Relaxed surfaces of BiNbO4 (I41/a)

Miller indices refer to the conventional cell with roughly a = 5.3 Å, c = 11.9 Å. A slab's termination, or an adsorbate's site, needn't be the most stable one. Unless it was free, the lattice is the bulk crystal's, which may come from another functional.

A (101) slab (6 Bi, 6 Nb and 24 O atoms), relaxed in r2SCAN+rVV10:
36
Lattice="5.3062 0 0 -2.6531 6.228 0 0 0 28.0901" pbc="T T F"
O -0.482 4.473 7.465
Bi 1.076 2.544 7.76
O 0.004 0.373 8.063
O 2.513 0.996 8.514
Nb -1.481 5.241 8.73
O 2.464 3.837 8.888
O -0.13 2.525 9.513
Nb 3.954 1.035 9.752
O -0.204 5.342 10.243
O 2.433 5.956 10.597
Bi 1.372 3.887 11.137
O 3.096 1.701 11.274
Bi 1.43 0.126 12.312
O 0.287 2.215 12.324
O 3.254 4.072 12.673
O 0.592 4.945 13.051
Nb 4.045 2.542 13.339
O 2.698 1.324 13.928
O -0.045 0.383 14.162
Nb 1.261 5.393 14.751
O -0.592 2.99 15.039
O 2.052 3.863 15.418
Bi 1.223 1.581 15.778
O -0.287 5.72 15.766
O 4.863 0.006 16.816
Bi -1.372 4.048 16.953
O 2.873 1.979 17.493
O 0.204 2.593 17.847
Nb 4.006 0.672 18.338
O 0.13 5.41 18.577
O 2.842 4.098 19.202
Nb 1.481 2.694 19.36
O 0.14 0.711 19.576
O 2.65 1.334 20.027
Bi -1.076 5.391 20.33
O 0.482 3.462 20.625

A (001) slab (4 Bi, 4 Nb and 16 O atoms), relaxed in r2SCAN+rVV10:
24
Lattice="5.3062 0 0 0 5.3062 0 0 0 25.2313" pbc="T T F"
O 4.214 2.996 7.479
O 1.092 4.963 7.479
Bi 2.653 1.327 8.429
Nb 0 3.98 8.512
O 1.125 2.673 9.437
O 4.181 5.287 9.437
O 1.652 0.027 10.166
O 3.654 2.626 10.166
Nb 2.653 3.98 11.061
Bi 0 1.327 11.224
O 1.376 3.159 12.13
O 3.93 4.8 12.13
O 1.376 0.506 13.101
O 3.93 2.147 13.101
Bi 0 3.98 14.007
Nb 2.653 1.327 14.17
O 1.652 2.681 15.066
O 3.654 5.279 15.066
O 1.125 0.02 15.795
O 4.181 2.634 15.795
Nb 0 1.327 16.719
Bi 2.653 3.98 16.802
O 4.214 0.343 17.752
O 1.092 2.31 17.752

A (112) slab (8 Bi, 8 Nb and 32 O atoms), relaxed in r2SCAN+rVV10:
48
Lattice="6.7696 0 0 0 7.5042 0 0 0 27.8549" pbc="T T F"
O 1.619 1.024 7.658
O 6.704 6.344 8.604
O 4.213 0.54 8.971
O 4.045 4.961 8.992
Bi 5.013 2.592 9.337
Nb 1.84 0.954 9.354
Bi 1.752 4.784 9.36
Nb 5.12 6.434 9.428
O 2.772 2.609 9.777
O 0.099 1.415 10.075
O 2.204 6.699 10.193
O 6.434 4.442 10.512
O 5.205 6.698 11.324
O 4.734 2.426 11.497
O 2.259 4.412 11.545
O 2.111 1.237 12.059
Nb 3.031 2.855 12.294
Bi 6.441 0.953 12.38
Nb 6.381 4.747 12.362
Bi 2.99 6.594 12.434
O 0.681 6.24 12.822
O 4.611 4.73 13.031
O 0.272 3.146 13.062
O 4.417 0.71 13.721
O 2.883 3.042 14.134
O 0.259 0.606 14.793
O 2.689 6.526 14.824
O 6.619 5.016 15.033
Bi 4.311 4.662 15.421
Bi 0.859 2.799 15.475
Nb 0.919 6.509 15.493
Nb 4.269 0.897 15.561
O 5.189 2.515 15.796
O 5.041 6.844 16.31
O 2.567 1.326 16.357
O 2.095 4.558 16.531
O 0.867 6.814 17.343
O 5.097 4.557 17.662
O 0.432 2.337 17.78
O 4.528 1.143 18.078
Nb 2.18 4.822 18.427
Bi 2.288 1.16 18.518
Nb 5.46 2.798 18.501
Bi 5.548 6.473 18.494
O 3.088 3.212 18.884
O 3.255 6.295 18.863
O 0.596 4.912 19.251
O 5.681 2.728 20.197

A (213) slab (12 Bi, 12 Nb and 48 O atoms), relaxed in r2SCAN+rVV10:
72
Lattice="6.7696 0 0 2.0796 11.6814 0 0 0 28.0225" pbc="T T F"
O 1.716 1.456 7.83
O 6.033 9.525 7.945
O 2.04 10.718 7.906
Bi 3.731 9.164 8.358
Nb 7.254 10.499 8.836
O 4.265 0.535 9.028
Nb 1.96 0.934 9.443
O 1.744 8.628 9.404
O 4.176 10.661 9.74
Bi 5.138 2.417 9.775
O 4.093 5.047 9.961
O 6.852 6.337 10.021
O 6.947 1.159 10.212
O 4.457 8.01 10.191
O 2.878 2.449 10.265
Bi 1.862 4.679 10.37
Nb 5.181 6.353 10.737
O 7.172 10.286 10.815
Nb 1.561 8.218 11.218
O 6.387 3.971 11.336
O 2.302 6.475 11.55
O 4.804 1.735 11.847
Bi 5.133 9.913 11.847
O 2.185 0.493 12.029
O 6.662 8.114 12.11
O 2.671 9.386 12.13
Bi 6.435 0.03 12.298
O 2.184 3.689 12.361
O 4.981 6.17 12.633
Nb 3.066 2.014 12.656
Nb 6.392 3.681 13.171
O 7.03 1.946 13.527
O 6.495 11.078 13.529
O 4.621 3.625 13.797
Bi 3.02 5.605 13.772
O 7.308 5.15 13.894
O 2.072 7.642 14.129
O 4.758 9.167 14.225
Bi 6.359 7.187 14.251
O 2.885 1.714 14.494
O 2.35 10.846 14.496
Nb 2.988 9.111 14.852
O 4.399 6.622 15.39
Nb 6.314 10.778 15.367
Bi 0.866 1.08 15.724
O 7.196 9.103 15.661
O 6.708 3.406 15.892
O 2.718 4.678 15.913
O 5.115 0.618 15.994
Bi 4.247 2.879 16.176
O 4.576 11.057 16.176
O 7.078 6.317 16.473
O 2.993 8.821 16.686
Nb 1.049 4.574 16.804
O 2.208 2.507 17.208
Nb 4.199 6.439 17.285
Bi 7.518 8.113 17.653
O 4.922 4.782 17.832
O 6.502 10.343 17.757
O 2.433 11.633 17.81
O 2.528 6.455 18.002
O 5.287 7.745 18.061
Bi 4.242 10.375 18.247
O 5.204 2.131 18.283
Nb 5.34 0.177 18.579
O 0.867 4.165 18.618
O 3.036 0.576 18.994
Nb 2.126 2.293 19.187
Bi 5.649 3.628 19.665
O 0.57 2.074 20.116
O 3.347 3.267 20.077
O 7.664 11.337 20.192

A (101) slab (10 Bi, 10 Nb and 40 O atoms), relaxed in r2SCAN+rVV10 with the first 24 atoms held:
60
Lattice="5.3062 0 0 -2.6531 6.228 0 0 0 37.6914" pbc="T T F"
O -0.035 0.309 14.243
Nb 1.327 5.242 14.645
O -0.411 3.048 15.039
O 2.242 3.788 15.387
Bi 1.327 1.563 15.845
O 0.035 5.756 15.899
Bi -1.327 4.112 17.045
O 2.618 6.146 16.991
O 3.064 1.887 17.503
O 0.411 2.627 17.852
Nb 3.98 0.433 18.246
O 0.035 5.366 18.648
O 2.618 4.276 19.043
Nb 1.327 2.982 19.446
O 4.895 0.787 19.84
O 2.242 1.527 20.188
Bi -1.327 5.53 20.646
O 0.035 3.496 20.7
Bi 3.98 1.851 21.846
O 2.618 3.886 21.792
O 0.411 5.855 22.304
O 0.411 0.367 22.652
Nb 1.327 4.4 23.046
O 0.035 3.106 23.449
O -0.58 4.416 7.396
Bi 1.023 2.452 7.69
O -0.002 0.371 8.005
O 2.537 0.967 8.371
Nb -1.566 5.181 8.662
O 2.365 3.813 8.872
O -0.174 2.52 9.46
Nb 3.849 1.093 9.722
O -0.385 5.317 10.218
O 2.25 5.98 10.59
O 2.809 1.775 11.085
Bi 1.258 3.877 11.059
Bi 1.316 0.164 12.258
O 0.033 2.195 12.271
O 3.079 4.159 12.703
O 0.422 4.912 13.036
Nb 3.979 2.692 13.441
O 2.689 1.39 13.848
O 2.617 2.024 23.844
Nb 1.327 0.722 24.251
O 2.231 4.731 24.656
O -0.426 5.483 24.989
O -0.033 1.219 25.42
Bi -1.316 3.25 25.434
O 2.497 1.639 26.607
Bi 1.395 5.766 26.632
O 0.403 3.662 27.101
O 3.039 4.325 27.474
Nb 1.458 2.321 27.969
O 0.174 0.894 28.232
O 0.288 5.83 28.819
Nb -1.087 4.461 29.029
O 2.77 2.447 29.32
O 0.002 3.043 29.686
Bi 4.283 0.963 30.002
O -2.073 5.226 30.296
